Relaxed structures from a DFT study of CH3CH2CC adsorbed on Co/Si-terminated CoSi2(110)

They can include metastable forms and reference structures, such as a clean host or a free molecule. Learned potentials proposed many of the starting structures, and made any amorphous part.

A slab (C4Co30H5Si60), relaxed in rev-vdW-DF2 with the first 54 atoms held:
99
Lattice="11.3475 0 0 -3.7825 10.6985 0 0 0 25" pbc="T T F"
Co 0 0 6
Si 6.935 0.446 6
Si 9.456 1.337 6
Co 5.043 1.783 6
Si 0.63 2.229 6
Si 3.152 3.12 6
Co -1.261 3.566 6
Si 5.674 4.012 6
Si 8.195 4.904 6
Co 3.783 5.349 6
Si -0.63 5.795 6
Si 1.891 6.687 6
Co -2.522 7.132 6
Si 4.413 7.578 6
Si 6.935 8.47 6
Co 2.522 8.915 6
Si -1.891 9.361 6
Si 0.63 10.253 6
Si 1.261 0.446 7.891
Co 8.195 0.892 7.891
Si 3.783 1.337 7.891
Si 6.304 2.229 7.891
Co 1.891 2.675 7.891
Si 8.826 3.12 7.891
Si 0 4.012 7.891
Co 6.935 4.458 7.891
Si 2.522 4.904 7.891
Si 5.043 5.795 7.891
Co 0.63 6.241 7.891
Si 7.565 6.687 7.891
Si -1.261 7.578 7.891
Co 5.674 8.024 7.891
Si 1.261 8.47 7.891
Si 3.782 9.361 7.891
Co -0.63 9.807 7.891
Si 6.304 10.253 7.891
Co 0 0 9.783
Si 6.935 0.446 9.783
Si 9.456 1.337 9.783
Co 5.043 1.783 9.783
Si 0.63 2.229 9.783
Si 3.152 3.12 9.783
Co -1.261 3.566 9.783
Si 5.674 4.012 9.783
Si 8.195 4.904 9.783
Co 3.783 5.349 9.783
Si -0.63 5.795 9.783
Si 1.891 6.687 9.783
Co -2.522 7.132 9.783
Si 4.413 7.578 9.783
Si 6.935 8.47 9.783
Co 2.522 8.915 9.783
Si -1.891 9.361 9.783
Si 0.63 10.253 9.783
Co 8.195 0.883 11.619
Co 6.948 4.446 11.61
Co 5.677 8.019 11.607
Si 1.234 0.44 11.7
Si 3.771 1.371 11.651
Si 6.301 2.22 11.683
Co 1.865 2.672 11.657
Si 8.833 3.108 11.695
Si -0.027 4.015 11.699
Si 2.536 4.877 11.665
Si 5.049 5.785 11.678
Co 0.642 6.26 11.727
Si 7.559 6.678 11.686
Si -1.284 7.575 11.699
Si 1.283 8.47 11.688
Si 3.776 9.35 11.704
Co -0.62 9.816 11.718
Si 6.302 10.245 11.697
Si 6.938 0.456 13.534
Co 5.04 1.786 13.535
Si 0.598 2.215 13.509
Si 3.176 3.119 13.522
Si 5.705 3.999 13.523
Co 3.806 5.321 13.53
Si -0.724 5.762 13.484
Si 4.456 7.551 13.544
Si -2.003 9.32 13.467
Si 9.374 1.302 13.562
Co 10.055 3.54 13.581
Si 8.121 4.86 13.566
Si 1.943 6.603 13.591
Co 8.767 7.108 13.564
Si 6.84 8.436 13.577
Co 2.569 8.901 13.61
Si 0.571 10.342 13.626
Co 7.519 10.689 13.577
C 0.986 8.936 14.68
C 1.485 7.764 15.099
H 2.425 6.424 16.477
C 1.771 7.31 16.514
H 0.814 6.971 16.95
H 3.346 8.751 16.932
C 2.396 8.41 17.372
H 1.729 9.281 17.443
H 2.599 8.041 18.387

A slab (C4Co30H5Si60), relaxed in rev-vdW-DF2 with the first 54 atoms held:
99
Lattice="11.3475 0 0 -3.7825 10.6985 0 0 0 25" pbc="T T F"
Co 0 0 6
Si 6.935 0.446 6
Si 9.456 1.337 6
Co 5.043 1.783 6
Si 0.63 2.229 6
Si 3.152 3.12 6
Co -1.261 3.566 6
Si 5.674 4.012 6
Si 8.195 4.904 6
Co 3.783 5.349 6
Si -0.63 5.795 6
Si 1.891 6.687 6
Co -2.522 7.132 6
Si 4.413 7.578 6
Si 6.935 8.47 6
Co 2.522 8.915 6
Si -1.891 9.361 6
Si 0.63 10.253 6
Si 1.261 0.446 7.891
Co 8.195 0.892 7.891
Si 3.783 1.337 7.891
Si 6.304 2.229 7.891
Co 1.891 2.675 7.891
Si 8.826 3.12 7.891
Si 0 4.012 7.891
Co 6.935 4.458 7.891
Si 2.522 4.904 7.891
Si 5.043 5.795 7.891
Co 0.63 6.241 7.891
Si 7.565 6.687 7.891
Si -1.261 7.578 7.891
Co 5.674 8.024 7.891
Si 1.261 8.47 7.891
Si 3.782 9.361 7.891
Co -0.63 9.807 7.891
Si 6.304 10.253 7.891
Co 0 0 9.783
Si 6.935 0.446 9.783
Si 9.456 1.337 9.783
Co 5.043 1.783 9.783
Si 0.63 2.229 9.783
Si 3.152 3.12 9.783
Co -1.261 3.566 9.783
Si 5.674 4.012 9.783
Si 8.195 4.904 9.783
Co 3.783 5.349 9.783
Si -0.63 5.795 9.783
Si 1.891 6.687 9.783
Co -2.522 7.132 9.783
Si 4.413 7.578 9.783
Si 6.935 8.47 9.783
Co 2.522 8.915 9.783
Si -1.891 9.361 9.783
Si 0.63 10.253 9.783
Co 1.905 2.663 11.61
Co 0.632 6.237 11.607
Co -0.632 9.799 11.619
Si 1.256 0.437 11.684
Co 8.171 0.888 11.654
Si 3.788 1.325 11.693
Si 6.28 2.229 11.697
Si 8.841 3.093 11.667
Si 0.005 4.002 11.679
Co 6.948 4.476 11.73
Si 2.514 4.894 11.684
Si 5.02 5.794 11.697
Si 7.588 6.687 11.69
Si -1.269 7.568 11.704
Co 5.686 8.033 11.72
Si 1.258 8.463 11.696
Si 3.756 9.356 11.7
Si 6.294 10.286 11.652
Co 11.342 0.004 13.537
Si 6.907 0.435 13.512
Si 9.475 1.335 13.526
Si 0.663 2.216 13.523
Co -1.236 3.536 13.533
Si 5.571 3.977 13.47
Si -0.587 5.768 13.543
Si 4.299 7.538 13.467
Si -1.888 9.375 13.535
Co 5.012 1.756 13.577
Si 3.078 3.076 13.569
Si 8.254 4.825 13.591
Co 3.72 5.325 13.56
Si 1.797 6.656 13.576
Co -2.474 7.122 13.612
Si 6.875 8.559 13.63
Co 2.475 8.908 13.576
Si 0.548 10.218 13.561
C 7.293 7.152 14.686
C 7.795 5.981 15.104
H 6.949 3.625 16.373
H 9.039 5.008 16.534
C 8.053 5.503 16.517
C 6.977 4.528 17.002
H 5.98 4.993 16.971
H 8.111 6.378 17.183
H 7.182 4.217 18.036

A slab (C4Co30H5Si60), relaxed in rev-vdW-DF2 with the first 54 atoms held:
99
Lattice="11.3475 0 0 -3.7825 10.6985 0 0 0 25" pbc="T T F"
Co 0 0 6
Si 6.935 0.446 6
Si 9.456 1.337 6
Co 5.043 1.783 6
Si 0.63 2.229 6
Si 3.152 3.12 6
Co -1.261 3.566 6
Si 5.674 4.012 6
Si 8.195 4.904 6
Co 3.783 5.349 6
Si -0.63 5.795 6
Si 1.891 6.687 6
Co -2.522 7.132 6
Si 4.413 7.578 6
Si 6.935 8.47 6
Co 2.522 8.915 6
Si -1.891 9.361 6
Si 0.63 10.253 6
Si 1.261 0.446 7.891
Co 8.195 0.892 7.891
Si 3.783 1.337 7.891
Si 6.304 2.229 7.891
Co 1.891 2.675 7.891
Si 8.826 3.12 7.891
Si 0 4.012 7.891
Co 6.935 4.458 7.891
Si 2.522 4.904 7.891
Si 5.043 5.795 7.891
Co 0.63 6.241 7.891
Si 7.565 6.687 7.891
Si -1.261 7.578 7.891
Co 5.674 8.024 7.891
Si 1.261 8.47 7.891
Si 3.782 9.361 7.891
Co -0.63 9.807 7.891
Si 6.304 10.253 7.891
Co 0 0 9.783
Si 6.935 0.446 9.783
Si 9.456 1.337 9.783
Co 5.043 1.783 9.783
Si 0.63 2.229 9.783
Si 3.152 3.12 9.783
Co -1.261 3.566 9.783
Si 5.674 4.012 9.783
Si 8.195 4.904 9.783
Co 3.783 5.349 9.783
Si -0.63 5.795 9.783
Si 1.891 6.687 9.783
Co -2.522 7.132 9.783
Si 4.413 7.578 9.783
Si 6.935 8.47 9.783
Co 2.522 8.915 9.783
Si -1.891 9.361 9.783
Si 0.63 10.253 9.783
Co 8.195 0.883 11.619
Co 6.948 4.446 11.61
Co 5.677 8.019 11.607
Si 1.233 0.44 11.699
Si 3.771 1.371 11.651
Si 6.301 2.22 11.683
Co 1.866 2.672 11.657
Si 8.832 3.108 11.694
Si -0.027 4.014 11.699
Si 2.536 4.877 11.665
Si 5.049 5.785 11.678
Co 0.642 6.26 11.727
Si 7.559 6.678 11.686
Si -1.284 7.575 11.699
Si 1.283 8.47 11.688
Si 3.775 9.35 11.704
Co -0.62 9.816 11.718
Si 6.302 10.246 11.697
Si 6.938 0.457 13.535
Co 5.04 1.787 13.535
Si 0.598 2.215 13.509
Si 3.176 3.12 13.522
Si 5.705 3.999 13.523
Co 3.806 5.321 13.53
Si -0.724 5.762 13.483
Si 4.456 7.552 13.545
Si -2.003 9.321 13.467
Si 9.374 1.302 13.562
Co 10.055 3.54 13.581
Si 8.121 4.86 13.566
Si 1.944 6.604 13.591
Co 8.767 7.109 13.564
Si 6.84 8.436 13.577
Co 2.568 8.902 13.61
Si 0.571 10.343 13.626
Co 7.518 10.689 13.577
C 0.984 8.935 14.678
C 1.483 7.763 15.099
H 2.453 6.452 16.481
C 1.76 7.309 16.515
H 0.811 6.922 16.927
H 3.263 8.81 16.982
C 2.319 8.425 17.397
H 1.613 9.265 17.462
H 2.515 8.053 18.413

A slab (C4Co30H5Si60), relaxed in rev-vdW-DF2 with the first 54 atoms held:
99
Lattice="11.3475 0 0 -3.7825 10.6985 0 0 0 25" pbc="T T F"
Co 0 0 6
Si 6.935 0.446 6
Si 9.456 1.337 6
Co 5.043 1.783 6
Si 0.63 2.229 6
Si 3.152 3.12 6
Co -1.261 3.566 6
Si 5.674 4.012 6
Si 8.195 4.904 6
Co 3.783 5.349 6
Si -0.63 5.795 6
Si 1.891 6.687 6
Co -2.522 7.132 6
Si 4.413 7.578 6
Si 6.935 8.47 6
Co 2.522 8.915 6
Si -1.891 9.361 6
Si 0.63 10.253 6
Si 1.261 0.446 7.891
Co 8.195 0.892 7.891
Si 3.783 1.337 7.891
Si 6.304 2.229 7.891
Co 1.891 2.675 7.891
Si 8.826 3.12 7.891
Si 0 4.012 7.891
Co 6.935 4.458 7.891
Si 2.522 4.904 7.891
Si 5.043 5.795 7.891
Co 0.63 6.241 7.891
Si 7.565 6.687 7.891
Si -1.261 7.578 7.891
Co 5.674 8.024 7.891
Si 1.261 8.47 7.891
Si 3.782 9.361 7.891
Co -0.63 9.807 7.891
Si 6.304 10.253 7.891
Co 0 0 9.783
Si 6.935 0.446 9.783
Si 9.456 1.337 9.783
Co 5.043 1.783 9.783
Si 0.63 2.229 9.783
Si 3.152 3.12 9.783
Co -1.261 3.566 9.783
Si 5.674 4.012 9.783
Si 8.195 4.904 9.783
Co 3.783 5.349 9.783
Si -0.63 5.795 9.783
Si 1.891 6.687 9.783
Co -2.522 7.132 9.783
Si 4.413 7.578 9.783
Si 6.935 8.47 9.783
Co 2.522 8.915 9.783
Si -1.891 9.361 9.783
Si 0.63 10.253 9.783
Co 1.881 2.684 11.616
Co 0.632 6.248 11.61
Co -0.623 9.815 11.612
Si 6.317 10.217 11.65
Si 1.257 0.449 11.682
Co 8.207 0.887 11.719
Si 3.77 1.345 11.685
Si 6.282 2.224 11.7
Si 8.844 3.127 11.687
Si -0.015 4.021 11.704
Co 6.96 4.45 11.724
Si 2.518 4.909 11.698
Si 5.027 5.775 11.699
Si 7.561 6.713 11.665
Si -1.262 7.584 11.676
Co 5.65 8.01 11.66
Si 1.26 8.469 11.694
Si 3.756 9.349 11.697
Si 6.816 0.409 13.465
Si 0.636 2.223 13.533
Si 5.588 3.985 13.486
Si -0.611 5.84 13.546
Co -2.518 7.164 13.531
Si 4.374 7.566 13.507
Si 6.961 8.48 13.518
Si -1.877 9.387 13.52
Co -3.78 10.691 13.533
Si 9.47 1.226 13.625
Co 4.978 1.772 13.565
Si 3.059 3.101 13.562
Co -1.236 3.605 13.61
Si 8.181 4.997 13.592
Co 3.744 5.342 13.579
Si 1.804 6.654 13.57
Co 2.483 8.889 13.577
Si 0.553 10.222 13.568
C 8.906 2.579 14.679
C 8.549 3.802 15.099
C 8.471 4.329 16.515
H 8.466 5.431 16.483
H 7.49 4.027 16.923
H -0.765 4.114 16.991
C 9.606 3.817 17.402
H 9.588 2.72 17.468
H 9.519 4.229 18.417

A slab (C4Co30H5Si60), relaxed in rev-vdW-DF2 with the first 54 atoms held:
99
Lattice="11.3475 0 0 -3.7825 10.6985 0 0 0 25" pbc="T T F"
Co 0 0 6
Si 6.935 0.446 6
Si 9.456 1.337 6
Co 5.043 1.783 6
Si 0.63 2.229 6
Si 3.152 3.12 6
Co -1.261 3.566 6
Si 5.674 4.012 6
Si 8.195 4.904 6
Co 3.783 5.349 6
Si -0.63 5.795 6
Si 1.891 6.687 6
Co -2.522 7.132 6
Si 4.413 7.578 6
Si 6.935 8.47 6
Co 2.522 8.915 6
Si -1.891 9.361 6
Si 0.63 10.253 6
Si 1.261 0.446 7.891
Co 8.195 0.892 7.891
Si 3.783 1.337 7.891
Si 6.304 2.229 7.891
Co 1.891 2.675 7.891
Si 8.826 3.12 7.891
Si 0 4.012 7.891
Co 6.935 4.458 7.891
Si 2.522 4.904 7.891
Si 5.043 5.795 7.891
Co 0.63 6.241 7.891
Si 7.565 6.687 7.891
Si -1.261 7.578 7.891
Co 5.674 8.024 7.891
Si 1.261 8.47 7.891
Si 3.782 9.361 7.891
Co -0.63 9.807 7.891
Si 6.304 10.253 7.891
Co 0 0 9.783
Si 6.935 0.446 9.783
Si 9.456 1.337 9.783
Co 5.043 1.783 9.783
Si 0.63 2.229 9.783
Si 3.152 3.12 9.783
Co -1.261 3.566 9.783
Si 5.674 4.012 9.783
Si 8.195 4.904 9.783
Co 3.783 5.349 9.783
Si -0.63 5.795 9.783
Si 1.891 6.687 9.783
Co -2.522 7.132 9.783
Si 4.413 7.578 9.783
Si 6.935 8.47 9.783
Co 2.522 8.915 9.783
Si -1.891 9.361 9.783
Si 0.63 10.253 9.783
Co 8.203 0.9 11.612
Si 3.795 1.302 11.65
Co 6.925 4.467 11.616
Co 5.675 8.031 11.61
Si 1.235 0.433 11.697
Si 6.3 2.232 11.682
Co 1.903 2.67 11.719
Si 8.813 3.128 11.685
Si -0.022 4.007 11.7
Si 2.54 4.91 11.687
Si 5.028 5.804 11.703
Co 0.656 6.233 11.724
Si 7.561 6.692 11.698
Si -1.277 7.558 11.7
Si 1.257 8.496 11.665
Si 3.781 9.368 11.676
Co -0.654 9.793 11.66
Si 6.304 10.252 11.694
Si 6.949 0.472 13.52
Co 5.045 1.776 13.533
Si 0.512 2.192 13.465
Si 5.679 4.007 13.532
Si -0.716 5.768 13.487
Si 4.432 7.624 13.546
Co 2.525 8.947 13.531
Si -1.931 9.349 13.507
Si 0.656 10.263 13.518
Si 9.378 1.307 13.569
Si 3.165 3.011 13.626
Co 10.022 3.556 13.566
Si 8.102 4.885 13.562
Co 3.808 5.388 13.608
Si 1.877 6.781 13.594
Co 8.788 7.125 13.579
Si 6.847 8.437 13.57
Co 7.526 10.673 13.577
C 2.604 4.364 14.681
C 2.253 5.589 15.101
C 2.193 6.123 16.515
H 2.16 7.224 16.478
H 1.229 5.799 16.948
H 4.32 5.964 16.944
H 3.374 4.546 17.446
C 3.36 5.643 17.378
H 3.286 6.056 18.393
